Relaxed structures: P41212 SiO2(001) on Fm-3m HfO2(110)

3 cells of SiO2(001) on 4 of HfO2(110), with [110] along [1-10]; the film is strained by +1.7% and −4.1% in the plane and +0.0% along its normal. The learned potential PET-MAD placed the film on the substrate, for up to three pairs of terminations. DFT then relaxed up to 6 Å on each side of the interface, with the rest of the substrate held and the rest of the film rigid, and the same atoms of each slab alone.

The interface (44 Hf, 154 O and 33 Si atoms), relaxed in r2SCAN+rVV10:
231
Lattice="-7.1247 0 0 -3.5624 -10.0759 0 0 0 51.2" pbc="T T F"
O -8.905 -8.864 6.843
O -5.343 -8.864 6.843
O -8.905 -6.252 6.841
O -5.343 -6.252 6.841
O -5.343 -3.826 6.843
O -1.781 -3.826 6.843
O -5.343 -1.214 6.841
O -1.781 -1.214 6.841
Hf -7.124 -5.042 7.098
Hf -3.561 -5.042 7.098
Hf -7.124 -0.004 7.098
Hf -3.561 -0.004 7.098
Hf -8.904 -7.559 8.495
Hf -5.342 -7.559 8.495
Hf -5.342 -2.521 8.495
Hf -1.779 -2.521 8.495
O -7.124 -8.814 8.668
O -3.561 -8.814 8.668
O -7.123 -6.313 8.667
O -3.56 -6.313 8.667
O -7.124 -3.776 8.668
O -3.561 -3.776 8.668
O -7.123 -1.275 8.667
O -3.56 -1.275 8.667
O -8.905 -8.813 10.448
O -5.343 -8.813 10.448
O -8.905 -6.293 10.447
O -5.343 -6.293 10.447
O -5.343 -3.775 10.448
O -1.78 -3.775 10.448
O -5.343 -1.255 10.447
O -1.781 -1.255 10.447
Hf -7.125 -5.038 10.519
Hf -3.563 -5.038 10.519
Hf -3.563 0 10.519
Hf -0.001 0 10.519
O -7.125 -8.816 12.233
O -3.562 -8.816 12.233
Hf -8.906 -7.557 12.233
Hf -5.343 -7.557 12.233
O -7.125 -6.297 12.233
O -3.562 -6.297 12.233
O -7.125 -3.779 12.233
O -3.562 -3.779 12.233
Hf -5.343 -2.519 12.233
Hf -1.781 -2.519 12.233
O -7.125 -1.259 12.233
O -3.562 -1.259 12.233
O -8.906 -8.816 14.014
O -5.343 -8.816 14.014
O -8.906 -6.297 14.014
O -5.343 -6.297 14.014
Hf -7.125 -5.038 14.014
Hf -3.562 -5.038 14.014
O -5.343 -3.779 14.014
O -1.781 -3.779 14.014
O -5.343 -1.259 14.014
O -1.781 -1.259 14.014
Hf -3.562 0 14.014
Hf 0 0 14.014
O -7.125 -8.816 15.796
O -3.562 -8.816 15.796
Hf -8.906 -7.557 15.796
Hf -5.343 -7.557 15.796
O -7.125 -6.297 15.796
O -3.562 -6.297 15.796
O -7.125 -3.779 15.796
O -3.562 -3.779 15.796
Hf -5.343 -2.519 15.796
Hf -1.781 -2.519 15.796
O -7.125 -1.259 15.796
O -3.562 -1.259 15.796
O -8.906 -8.816 17.577
O -5.343 -8.816 17.577
O -8.906 -6.297 17.577
O -5.343 -6.297 17.577
Hf -7.125 -5.038 17.577
Hf -3.562 -5.038 17.577
O -5.343 -3.779 17.577
O -1.781 -3.779 17.577
O -5.343 -1.259 17.577
O -1.781 -1.259 17.577
Hf -3.562 0 17.577
Hf 0 0 17.577
O -7.125 -8.816 19.358
O -3.562 -8.816 19.358
Hf -8.906 -7.557 19.358
Hf -5.343 -7.557 19.358
O -7.125 -6.297 19.358
O -3.562 -6.297 19.358
O -7.125 -3.779 19.358
O -3.562 -3.779 19.358
Hf -5.343 -2.519 19.358
Hf -1.781 -2.519 19.358
O -7.125 -1.259 19.358
O -3.562 -1.259 19.358
O -5.335 -8.952 21.011
O -1.858 -3.934 21.032
O -8.801 -6.454 21.124
Hf -3.508 -5.058 21.121
Hf -7.183 -5.001 21.134
O -5.248 -3.915 21.129
O -5.391 -1.353 21.052
Hf -3.522 -0.004 21.148
Hf -0.022 -0.033 21.154
O -8.93 -8.925 21.313
O -5.417 -6.386 21.271
O -1.763 -1.354 21.27
O -7.169 -3.425 22.447
Hf -5.379 -2.578 22.829
O -3.525 -3.54 22.936
O -6.944 -8.646 22.954
O -3.782 -8.617 22.997
Hf -8.925 -7.617 22.957
Hf -5.361 -7.338 23.046
O -3.291 -6.113 22.967
O -3.86 -1.036 22.965
Hf -1.713 -2.51 23.096
O -6.817 -1.043 23.163
O -7.365 -6.134 23.255
O -1.533 -3.904 24.515
O -5.611 -3.766 24.529
O -1.816 -1.044 24.513
Hf -7.141 -10.038 24.625
O -8.928 -8.947 24.588
O -5.153 -6.164 24.628
Hf -3.646 -4.758 24.623
Hf -3.714 -9.894 24.725
Hf -7.067 -5.188 25.055
O -5.457 -8.698 25.234
O -9.248 -6.094 25.555
O -4.555 -1.408 25.587
O -6.805 -6.725 26.445
O -6.831 -0.546 26.485
O -3.524 -4.276 26.58
Si -5.871 -7.976 26.69
Si -5.579 -1.495 26.841
Si -2.306 -5.251 26.948
O -7.982 -4.502 27.186
O -6.111 -2.956 27.254
O -6.713 -9.24 27.354
O -4.508 -7.742 27.521
O -4.806 -1.019 28.166
O -2.561 -6.069 28.292
Si -6.965 -3.83 28.285
Si -3.489 -0.221 28.562
Si -3.536 -7.268 28.717
O -2.249 -1.205 28.826
O -5.995 -4.919 28.973
O -9.667 -8.472 29.12
O -7.752 -3.078 29.481
O -7.429 -9.637 29.984
O -4.384 -6.71 29.976
Si -1.473 -1.838 30.096
Si -8.605 -8.592 30.336
Si -5.111 -5.286 30.278
O -7.748 -7.256 30.612
O -4.093 -4.101 30.677
O -0.458 -0.715 30.667
O -2.448 -2.264 31.326
O -9.492 -8.958 31.627
O -6.037 -5.508 31.573
Si -3.682 -9.855 31.933
Si -7.245 -6.497 31.933
Si -3.682 -3.138 31.933
O -4.949 -8.961 32.372
O -8.511 -5.603 32.372
O -4.949 -2.244 32.372
O -6.82 -7.374 33.217
O -3.258 -4.016 33.217
O -6.82 -0.657 33.217
Si -5.868 -8.6 33.647
Si -2.306 -5.241 33.647
Si -5.868 -1.883 33.647
O -6.837 -9.816 34.072
O -3.275 -6.457 34.072
O -6.837 -3.098 34.072
O -4.951 -8.244 34.927
O -8.513 -4.886 34.927
O -4.951 -1.527 34.927
Si -3.692 -7.334 35.361
Si -7.255 -3.975 35.361
Si -3.692 -0.617 35.361
O -9.549 -8.227 35.798
O -5.987 -4.869 35.798
O -2.424 -1.51 35.798
O -7.679 -9.815 36.645
O -4.117 -6.456 36.645
O -7.679 -3.098 36.645
Si -8.632 -8.589 37.075
Si -5.069 -5.231 37.075
Si -1.507 -1.872 37.075
O -7.664 -7.373 37.501
O -4.102 -4.014 37.501
O -0.539 -0.655 37.501
O -9.548 -8.945 38.355
O -5.986 -5.586 38.355
O -2.423 -2.228 38.355
Si -3.682 -9.855 38.789
Si -7.245 -6.497 38.789
Si -3.682 -3.138 38.789
O -4.949 -8.961 39.228
O -8.511 -5.603 39.228
O -4.949 -2.244 39.228
O -6.841 -7.388 40.077
O -3.279 -4.029 40.077
O -6.841 -0.671 40.077
Si -5.876 -8.611 40.498
Si -2.314 -5.252 40.498
Si -5.876 -1.894 40.498
O -6.809 -9.864 40.901
O -3.246 -6.506 40.901
O -6.809 -3.147 40.901
O -4.987 -8.226 41.789
O -8.549 -4.867 41.789
O -4.987 -1.508 41.789
Si -3.705 -7.349 42.209
Si -7.268 -3.99 42.209
Si -3.705 -0.632 42.209
O -9.618 -8.317 42.663
O -6.056 -4.958 42.663
O -2.494 -1.599 42.663
O -7.609 -9.702 43.429
O -4.047 -6.343 43.429
O -7.609 -2.984 43.429
Si -8.314 -8.274 43.601
Si -4.751 -4.915 43.601
Si -1.189 -1.557 43.601
O -7.764 -7.075 44.341
O -4.202 -3.717 44.341
O -0.64 -0.358 44.341

The strained slab of P41212 SiO2(001) alone (66 O and 33 Si atoms), relaxed in r2SCAN+rVV10:
99
Lattice="-7.1247 0 0 -3.5624 -10.0759 0 0 0 33.6" pbc="T T F"
O -4.825 -1.791 7.391
O -6.822 -6.83 8.736
Si -5.067 -2.474 8.721
O -3.887 -3.734 9.032
O -6.507 -3.203 9.097
Si -6.305 -8.142 9.281
O -3.323 -6.337 9.344
Si -2.866 -4.829 9.341
O -7.075 -9.521 9.431
O -8.53 -4.632 9.835
O -4.866 -8.348 9.993
O -4.859 -1.629 10.146
Si -7.143 -3.912 10.359
Si -3.705 -7.377 10.545
Si -3.745 -0.587 10.569
O -2.35 -1.338 10.892
O -9.535 -8.219 10.97
O -6.08 -4.953 10.997
O -7.652 -3.04 11.631
O -4.197 -6.521 11.825
O -7.76 -9.896 11.932
Si -1.474 -1.843 12.141
Si -5.118 -5.249 12.245
Si -8.645 -8.601 12.268
O -7.639 -7.38 12.624
O -4.111 -4.047 12.634
O -0.492 -0.661 12.637
O -2.419 -2.265 13.4
O -9.589 -8.865 13.544
O -5.99 -5.563 13.557
Si -3.684 -9.856 13.92
Si -7.246 -6.497 13.92
Si -3.684 -3.138 13.92
O -4.95 -8.962 14.359
O -8.513 -5.603 14.359
O -4.95 -2.244 14.359
O -6.822 -7.375 15.204
O -3.259 -4.016 15.204
O -6.822 -0.658 15.204
Si -5.87 -8.601 15.634
Si -2.307 -5.242 15.634
Si -5.87 -1.883 15.634
O -6.839 -9.816 16.06
O -3.276 -6.458 16.06
O -6.839 -3.099 16.06
O -4.952 -8.245 16.914
O -8.514 -4.886 16.914
O -4.952 -1.528 16.914
Si -3.694 -7.334 17.348
Si -7.256 -3.976 17.348
Si -3.694 -0.617 17.348
O -9.551 -8.228 17.785
O -5.988 -4.869 17.785
O -2.426 -1.511 17.785
O -7.68 -9.815 18.632
O -4.118 -6.457 18.632
O -7.68 -3.098 18.632
Si -8.633 -8.59 19.062
Si -5.071 -5.231 19.062
Si -1.508 -1.873 19.062
O -7.666 -7.373 19.488
O -4.103 -4.015 19.488
O -0.541 -0.656 19.488
O -9.549 -8.946 20.342
O -5.987 -5.587 20.342
O -2.425 -2.228 20.342
Si -3.684 -9.856 20.776
Si -7.246 -6.497 20.776
Si -3.684 -3.138 20.776
O -4.95 -8.962 21.215
O -8.513 -5.603 21.215
O -4.95 -2.244 21.215
O -6.843 -7.388 22.064
O -3.28 -4.03 22.064
O -6.843 -0.671 22.064
Si -5.878 -8.612 22.485
Si -2.315 -5.253 22.485
Si -5.878 -1.894 22.485
O -6.81 -9.865 22.889
O -3.248 -6.506 22.889
O -6.81 -3.148 22.889
O -4.988 -8.226 23.776
O -8.551 -4.868 23.776
O -4.988 -1.509 23.776
Si -3.707 -7.349 24.196
Si -7.269 -3.991 24.196
Si -3.707 -0.632 24.196
O -9.62 -8.317 24.65
O -6.057 -4.959 24.65
O -2.495 -1.6 24.65
O -7.611 -9.702 25.416
O -4.048 -6.344 25.416
O -7.611 -2.985 25.416
Si -8.315 -8.274 25.588
Si -4.753 -4.916 25.588
Si -1.19 -1.557 25.588
O -7.766 -7.076 26.328
O -4.204 -3.717 26.328
O -0.641 -0.359 26.328

The interface (44 Hf, 154 O and 33 Si atoms), relaxed in r2SCAN+rVV10:
231
Lattice="-7.1247 0 0 -3.5624 -10.0759 0 0 0 51.84" pbc="T T F"
O -8.905 -8.864 6.598
O -5.343 -8.864 6.598
O -8.905 -6.252 6.595
O -5.343 -6.252 6.595
O -5.343 -3.826 6.598
O -1.781 -3.826 6.598
O -5.343 -1.214 6.595
O -1.781 -1.214 6.595
Hf -7.124 -5.042 6.853
Hf -3.561 -5.042 6.853
Hf -7.124 -0.004 6.853
Hf -3.561 -0.004 6.853
Hf -8.904 -7.559 8.25
Hf -5.342 -7.559 8.25
Hf -5.342 -2.521 8.25
Hf -1.779 -2.521 8.25
O -7.124 -8.814 8.422
O -3.561 -8.814 8.422
O -7.123 -6.313 8.421
O -3.56 -6.313 8.421
O -7.124 -3.776 8.422
O -3.561 -3.776 8.422
O -7.123 -1.275 8.421
O -3.56 -1.275 8.421
O -8.905 -8.813 10.202
O -5.343 -8.813 10.202
O -8.905 -6.293 10.202
O -5.343 -6.293 10.202
O -5.343 -3.775 10.202
O -1.78 -3.775 10.202
O -5.343 -1.255 10.202
O -1.781 -1.255 10.202
Hf -7.125 -5.038 10.274
Hf -3.563 -5.038 10.274
Hf -3.563 0 10.274
Hf -0.001 0 10.274
O -7.125 -8.816 11.988
O -3.562 -8.816 11.988
Hf -8.906 -7.557 11.988
Hf -5.343 -7.557 11.988
O -7.125 -6.297 11.988
O -3.562 -6.297 11.988
O -7.125 -3.779 11.988
O -3.562 -3.779 11.988
Hf -5.343 -2.519 11.988
Hf -1.781 -2.519 11.988
O -7.125 -1.259 11.988
O -3.562 -1.259 11.988
O -8.906 -8.816 13.769
O -5.343 -8.816 13.769
O -8.906 -6.297 13.769
O -5.343 -6.297 13.769
Hf -7.125 -5.038 13.769
Hf -3.562 -5.038 13.769
O -5.343 -3.779 13.769
O -1.781 -3.779 13.769
O -5.343 -1.259 13.769
O -1.781 -1.259 13.769
Hf -3.562 0 13.769
Hf 0 0 13.769
O -7.125 -8.816 15.55
O -3.562 -8.816 15.55
Hf -8.906 -7.557 15.55
Hf -5.343 -7.557 15.55
O -7.125 -6.297 15.55
O -3.562 -6.297 15.55
O -7.125 -3.779 15.55
O -3.562 -3.779 15.55
Hf -5.343 -2.519 15.55
Hf -1.781 -2.519 15.55
O -7.125 -1.259 15.55
O -3.562 -1.259 15.55
O -8.906 -8.816 17.331
O -5.343 -8.816 17.331
O -8.906 -6.297 17.331
O -5.343 -6.297 17.331
Hf -7.125 -5.038 17.331
Hf -3.562 -5.038 17.331
O -5.343 -3.779 17.331
O -1.781 -3.779 17.331
O -5.343 -1.259 17.331
O -1.781 -1.259 17.331
Hf -3.562 0 17.331
Hf 0 0 17.331
O -7.125 -8.816 19.112
O -3.562 -8.816 19.112
Hf -8.906 -7.557 19.112
Hf -5.343 -7.557 19.112
O -7.125 -6.297 19.112
O -3.562 -6.297 19.112
O -7.125 -3.779 19.112
O -3.562 -3.779 19.112
Hf -5.343 -2.519 19.112
Hf -1.781 -2.519 19.112
O -7.125 -1.259 19.112
O -3.562 -1.259 19.112
O -5.343 -6.097 20.7
O -1.788 -3.687 20.808
O -5.332 -1.109 20.814
O -8.892 -8.691 20.868
Hf -7.093 -5.052 20.879
Hf -3.607 -5.03 20.91
O -1.769 -1.139 20.881
Hf -7.064 -0.009 20.908
Hf -3.606 0.001 20.889
O -5.351 -8.715 21.048
O -8.946 -6.181 20.964
O -5.335 -3.647 21.035
O -7.039 -6.502 22.532
Hf -1.757 -2.522 22.531
Hf -8.93 -7.468 22.62
O -3.771 -6.538 22.628
O -7.077 -1.459 22.562
O -3.557 -1.481 22.555
O -7.368 -3.991 22.777
O -7.383 -8.988 22.944
O -3.257 -9.021 22.907
Hf -5.436 -7.79 22.938
O -3.267 -4.005 22.875
Hf -5.328 -2.593 22.868
O -8.949 -6.264 24.311
O -5.358 -3.968 24.335
O -5.304 -1.175 24.341
O -5.299 -9.117 24.435
Hf -3.791 -5.365 24.442
Hf -7.117 -5.196 24.378
O -1.683 -1.564 24.426
Hf -3.332 -0.366 24.428
O -5.535 -6.489 24.543
Hf -7.121 -0.217 24.477
O -8.132 -3.981 25.611
O -9.737 -9.344 25.992
O -3.72 -0.248 26.311
O -4.047 -5.476 26.374
Si -8.543 -9.66 27.077
Si -7.793 -3.87 27.189
O -6.556 -4.959 27.302
Si -5.146 -5.775 27.513
O -5.58 -7.313 27.719
O -7.281 -2.413 27.686
O -7.847 -8.466 27.929
O -2.022 -4.133 28.033
O -5.576 -0.54 28.209
Si -6.47 -8.195 28.75
O -4.369 -5.359 28.85
Si -6.427 -1.701 28.877
Si -2.859 -4.914 29.175
O -5.488 -9.386 29.269
O -9.052 -6.178 29.502
O -5.404 -2.817 29.453
O -7.304 -1.034 30.069
O -6.924 -7.51 30.153
Si -4.543 -9.768 30.548
O -3.163 -4.024 30.489
Si -7.996 -6.437 30.684
Si -4.419 -3.021 30.721
O -3.546 -8.568 31.046
O -7.122 -5.127 31.046
O -3.642 -1.656 31.022
O -1.85 -0.032 31.872
O -8.883 -6.832 31.973
O -5.355 -3.423 31.97
Si -3.108 -7.645 32.341
Si -6.67 -4.286 32.341
Si -3.108 -0.928 32.341
O -4.374 -6.751 32.781
O -7.937 -3.392 32.781
O -4.374 -0.034 32.781
O -9.808 -8.523 33.626
O -6.246 -5.164 33.626
O -2.683 -1.805 33.626
Si -8.856 -9.748 34.056
Si -5.294 -6.39 34.056
Si -1.731 -3.031 34.056
O -6.263 -7.605 34.481
O -2.7 -4.247 34.481
O -6.263 -0.888 34.481
O -7.939 -9.393 35.335
O -4.376 -6.034 35.335
O -7.939 -2.675 35.335
Si -6.68 -8.482 35.77
Si -3.118 -5.124 35.77
Si -6.68 -1.765 35.77
O -5.412 -9.376 36.207
O -8.975 -6.017 36.207
O -5.412 -2.658 36.207
O -7.104 -7.604 37.054
O -3.542 -4.246 37.054
O -7.104 -0.887 37.054
Si -4.495 -9.738 37.483
Si -8.057 -6.379 37.483
Si -4.495 -3.02 37.483
O -3.527 -8.521 37.91
O -7.09 -5.162 37.91
O -3.527 -1.804 37.91
O -8.973 -6.735 38.763
O -5.411 -3.376 38.763
O -1.849 -0.017 38.763
Si -3.108 -7.645 39.198
Si -6.67 -4.286 39.198
Si -3.108 -0.928 39.198
O -4.374 -6.751 39.637
O -7.937 -3.392 39.637
O -4.374 -0.034 39.637
O -9.818 -8.528 40.486
O -6.255 -5.169 40.486
O -2.693 -1.81 40.486
Si -8.86 -9.754 40.908
Si -5.298 -6.395 40.908
Si -1.736 -3.036 40.908
O -6.224 -7.639 41.341
O -2.662 -4.28 41.341
O -6.224 -0.921 41.341
O -7.957 -9.373 42.191
O -4.395 -6.015 42.191
O -7.957 -2.656 42.191
Si -6.668 -8.499 42.628
Si -3.106 -5.141 42.628
Si -6.668 -1.782 42.628
O -5.416 -9.418 43.062
O -8.978 -6.059 43.062
O -5.416 -2.701 43.062
O -7.142 -7.609 43.896
O -3.579 -4.25 43.896
O -7.142 -0.892 43.896
Si -8.647 -7.138 44.216
Si -5.085 -3.779 44.216
Si -1.523 -0.421 44.216
O -9.639 -7.673 45.217
O -6.077 -4.315 45.217
O -2.514 -0.956 45.217

The strained slab of P41212 SiO2(001) alone (66 O and 33 Si atoms), relaxed in r2SCAN+rVV10:
99
Lattice="-7.1247 0 0 -3.5624 -10.0759 0 0 0 33.6" pbc="T T F"
O -4.912 -6.11 7.163
O -4.125 -0.854 7.396
Si -5.638 -6.275 8.478
Si -4.94 -0.463 8.598
O -6.875 -5.151 8.846
O -6.437 -7.654 8.925
O -2.571 -4.412 8.892
O -6.432 -0.963 9.014
Si -8.156 -4.484 9.422
O -7.992 -9.603 9.821
O -4.58 -6.09 9.85
Si -3.353 -5.148 10.122
O -7.856 -3.046 10.077
Si -6.774 -8.574 10.16
Si -6.769 -1.87 10.307
O -8.854 -5.703 10.624
O -5.468 -9.364 10.696
O -5.352 -2.557 10.679
O -7.315 -7.705 11.447
O -3.617 -4.28 11.461
O -7.261 -0.987 11.561
Si -4.543 -9.743 11.949
Si -8.048 -6.387 11.934
Si -4.486 -3.017 11.946
O -3.512 -8.565 12.374
O -7.023 -5.231 12.377
O -3.469 -1.85 12.38
O -9.06 -6.661 13.148
O -5.433 -3.359 13.211
O -5.449 -10.042 13.256
Si -3.111 -7.653 13.649
Si -6.673 -4.294 13.649
Si -3.111 -0.936 13.649
O -4.377 -6.759 14.088
O -7.94 -3.4 14.088
O -4.377 -0.042 14.088
O -9.811 -8.531 14.934
O -6.249 -5.172 14.934
O -2.686 -1.813 14.934
Si -8.859 -9.756 15.364
Si -5.297 -6.398 15.364
Si -1.734 -3.039 15.364
O -6.266 -7.613 15.789
O -2.703 -4.255 15.789
O -6.266 -0.896 15.789
O -7.941 -9.401 16.643
O -4.379 -6.042 16.643
O -7.941 -2.683 16.643
Si -6.683 -8.49 17.077
Si -3.121 -5.132 17.077
Si -6.683 -1.773 17.077
O -5.415 -9.384 17.515
O -8.977 -6.025 17.515
O -5.415 -2.666 17.515
O -7.107 -7.613 18.362
O -3.545 -4.254 18.362
O -7.107 -0.895 18.362
Si -4.498 -9.746 18.791
Si -8.06 -6.387 18.791
Si -4.498 -3.028 18.791
O -3.53 -8.529 19.218
O -7.093 -5.17 19.218
O -3.53 -1.812 19.218
O -8.976 -6.743 20.071
O -5.414 -3.384 20.071
O -1.852 -0.025 20.071
Si -3.111 -7.653 20.506
Si -6.673 -4.294 20.506
Si -3.111 -0.936 20.506
O -4.377 -6.759 20.945
O -7.94 -3.4 20.945
O -4.377 -0.042 20.945
O -9.821 -8.536 21.794
O -6.258 -5.177 21.794
O -2.696 -1.819 21.794
Si -8.863 -9.762 22.216
Si -5.301 -6.403 22.216
Si -1.739 -3.044 22.216
O -6.228 -7.647 22.648
O -2.665 -4.288 22.648
O -6.227 -0.93 22.648
O -7.96 -9.382 23.499
O -4.398 -6.023 23.499
O -7.96 -2.664 23.499
Si -6.671 -8.507 23.936
Si -3.109 -5.149 23.936
Si -6.671 -1.79 23.936
O -5.419 -9.426 24.369
O -8.981 -6.067 24.369
O -5.419 -2.709 24.369
O -7.145 -7.617 25.204
O -3.582 -4.258 25.204
O -7.145 -0.9 25.204
Si -8.65 -7.146 25.524
Si -5.088 -3.788 25.524
Si -1.526 -0.429 25.524
O -9.642 -7.681 26.525
O -6.08 -4.323 26.525
O -2.517 -0.964 26.525
